Relaxed structures: P63/mmc Ti(0001) on I-42d SiO2(100)

10 cells of Ti(0001) on 2 of SiO2(100), with [1-100] along [010]; the film is strained by −0.4% and −3.7% in the plane and +1.2% along its normal. The learned potential PET-MAD placed the film on the substrate, for up to three pairs of terminations. DFT then relaxed up to 6 Å on each side of the interface, with the rest of the substrate held and the rest of the film rigid, and the same atoms of each slab alone.

The interface (O64Si32Ti50), relaxed in r2SCAN+rVV10:
146
Lattice="4.8856 0 0 0 14.5961 0 0 0 43.2" pbc="T T F"
O 4.088 0.757 6.604
O 4.088 8.055 6.604
O 1.067 2.741 7.278
O 1.067 10.04 7.278
Si 4.718 1.635 7.662
Si 4.718 8.933 7.662
Si 2.17 3.279 8.242
Si 2.17 10.577 8.242
O 3.626 2.753 8.391
O 3.626 10.051 8.391
O 0.542 1.015 9.04
O 0.542 8.313 9.04
O 1.863 4.591 9.061
O 1.863 11.889 9.061
O 3.744 6.358 9.719
O 3.744 13.656 9.719
Si 0.041 0.046 10.226
Si 0.041 7.345 10.226
Si 2.49 5.525 10.271
Si 2.49 12.823 10.271
O 1.292 6.47 10.761
O 1.292 13.768 10.761
O 4.358 0.913 11.467
O 2.968 4.554 11.459
O 4.358 8.211 11.467
O 2.968 11.852 11.459
O 1.221 2.737 12.165
O 1.221 10.035 12.165
Si 0 1.824 12.692
Si 2.443 3.649 12.692
Si 0 9.123 12.692
Si 2.443 10.947 12.692
O 3.664 2.737 13.22
O 3.664 10.035 13.22
O 0.527 0.912 13.914
O 1.916 4.561 13.914
O 0.527 8.21 13.914
O 1.916 11.859 13.914
O 3.664 6.386 14.608
O 3.664 13.684 14.608
Si 0 0 15.135
Si 2.443 5.474 15.135
Si 0 7.298 15.135
Si 2.443 12.772 15.135
O 1.221 6.386 15.662
O 1.221 13.684 15.662
O 4.359 0.912 16.357
O 2.97 4.561 16.357
O 4.359 8.21 16.357
O 2.97 11.859 16.357
O 1.221 2.737 17.051
O 1.221 10.035 17.051
Si 0 1.824 17.578
Si 2.443 3.649 17.578
Si 0 9.123 17.578
Si 2.443 10.947 17.578
O 3.664 2.737 18.105
O 3.664 10.035 18.105
O 0.527 0.912 18.799
O 1.916 4.561 18.799
O 0.527 8.21 18.799
O 1.916 11.859 18.799
O 3.664 6.386 19.494
O 3.664 13.684 19.494
Si 0 0 20.021
Si 2.443 5.474 20.021
Si 0 7.298 20.021
Si 2.443 12.772 20.021
O 1.225 13.685 20.547
O 1.223 6.38 20.55
O 3.003 4.522 21.189
O 2.953 11.817 21.216
O 4.358 0.871 21.271
O 4.383 8.183 21.282
O 1.148 2.767 21.862
O 1.171 10.035 22.034
Si 2.411 3.617 22.378
Si 4.861 1.828 22.47
Si 4.845 9.089 22.545
Si 2.423 10.945 22.464
O 3.59 2.695 22.959
O 3.616 10.025 23.022
O 1.919 4.593 23.567
O 1.976 11.957 23.648
O 0.548 1.057 23.755
O 0.403 8.237 23.828
O 3.907 13.698 24.315
O 4.008 6.083 24.407
Si 2.6 5.406 24.756
Si 2.616 12.872 24.792
Si 0.018 0.23 25.083
Si 0.044 7.3 25.15
O 1.57 6.547 25.297
O 1.436 13.849 25.388
O 2.611 4.463 26.119
O 3.034 11.973 26.112
Ti 3.94 10.294 27.086
Ti 1.661 0.171 27.275
Ti 1.64 2.964 27.278
Ti 1.503 5.892 27.33
Ti 4.149 1.371 27.435
Ti 1.47 8.798 27.419
Ti 4.102 4.444 27.471
Ti 4.087 13.117 27.515
Ti 4.03 7.497 27.64
Ti 1.587 11.569 27.592
Ti 0.897 1.544 29.629
Ti 3.289 2.928 29.609
Ti 0.892 13.267 29.621
Ti 3.299 0.013 29.702
Ti 0.896 4.384 29.654
Ti 3.256 5.829 29.667
Ti 0.912 7.291 29.716
Ti 3.182 8.954 29.651
Ti 0.7 10.138 29.67
Ti 3.35 11.693 29.686
Ti 1.574 0.038 32.064
Ti 4.017 1.497 32.064
Ti 1.574 2.957 32.064
Ti 4.017 4.417 32.064
Ti 1.574 5.876 32.064
Ti 4.017 7.336 32.064
Ti 1.574 8.795 32.064
Ti 4.017 10.255 32.064
Ti 1.574 11.715 32.064
Ti 4.017 13.174 32.064
Ti 3.275 0.033 34.446
Ti 0.832 1.493 34.446
Ti 3.275 2.952 34.446
Ti 0.832 4.412 34.446
Ti 3.275 5.871 34.446
Ti 0.832 7.331 34.446
Ti 3.275 8.791 34.446
Ti 0.832 10.25 34.446
Ti 3.275 11.71 34.446
Ti 0.832 13.17 34.446
Ti 1.598 0.033 36.645
Ti 4.041 1.492 36.645
Ti 1.598 2.952 36.645
Ti 4.041 4.412 36.645
Ti 1.598 5.871 36.645
Ti 4.041 7.331 36.645
Ti 1.598 8.79 36.645
Ti 4.041 10.25 36.645
Ti 1.598 11.71 36.645
Ti 4.041 13.169 36.645

The strained slab of P63/mmc Ti(0001) alone (Ti50), relaxed in r2SCAN+rVV10:
50
Lattice="4.8856 0 0 0 14.5961 0 0 0 22.4" pbc="T T F"
Ti 4.141 1.4 6.612
Ti 1.695 2.86 6.617
Ti 4.142 4.323 6.614
Ti 1.698 5.779 6.613
Ti 4.14 7.239 6.613
Ti 1.696 8.699 6.613
Ti 4.14 10.16 6.614
Ti 1.698 11.619 6.614
Ti 4.141 13.078 6.613
Ti 1.696 14.538 6.613
Ti 0.95 1.4 8.802
Ti 3.395 2.861 8.798
Ti 0.951 4.322 8.802
Ti 3.392 5.781 8.802
Ti 0.951 7.239 8.8
Ti 3.393 8.7 8.799
Ti 0.95 10.159 8.8
Ti 3.393 11.62 8.801
Ti 0.95 13.078 8.801
Ti 3.392 14.538 8.799
Ti 4.118 1.402 11.2
Ti 1.675 2.861 11.2
Ti 4.118 4.321 11.2
Ti 1.675 5.781 11.2
Ti 4.118 7.24 11.2
Ti 1.675 8.7 11.2
Ti 4.118 10.16 11.2
Ti 1.675 11.619 11.2
Ti 4.118 13.079 11.2
Ti 1.675 14.538 11.2
Ti 0.933 1.397 13.582
Ti 3.376 2.857 13.582
Ti 0.933 4.316 13.582
Ti 3.376 5.776 13.582
Ti 0.933 7.236 13.582
Ti 3.376 8.695 13.582
Ti 0.933 10.155 13.582
Ti 3.376 11.615 13.582
Ti 0.933 13.074 13.582
Ti 3.376 14.534 13.582
Ti 4.141 1.397 15.781
Ti 1.698 2.857 15.781
Ti 4.141 4.316 15.781
Ti 1.698 5.776 15.781
Ti 4.141 7.236 15.781
Ti 1.698 8.695 15.781
Ti 4.141 10.155 15.781
Ti 1.698 11.614 15.781
Ti 4.141 13.074 15.781
Ti 1.698 14.534 15.781
